Relaxed crystal structures

KIr4O8 (I4/m), relaxed in PBEsol:
{"group": "I4/m", "cell": {"a": 10.046, "c": 3.175}, "sites": [["K", "2b", 0, 0, 0.5], ["Ir", "8h", 0.1482, 0.3349, 0], ["O", "8h", 0.0459, 0.6587, 0], ["O", "8h", 0.2937, 0.6539, 0]]}

KIr4O8 (F-43m), relaxed in PBEsol:
{"group": "F-43m", "cell": {"a": 8.963}, "sites": [["K", "4a", 0, 0, 0], ["Ir", "16e", 0.6243, 0.6243, 0.6243], ["O", "16e", 0.4006, 0.4006, 0.4006], ["O", "16e", 0.8465, 0.8465, 0.8465]]}
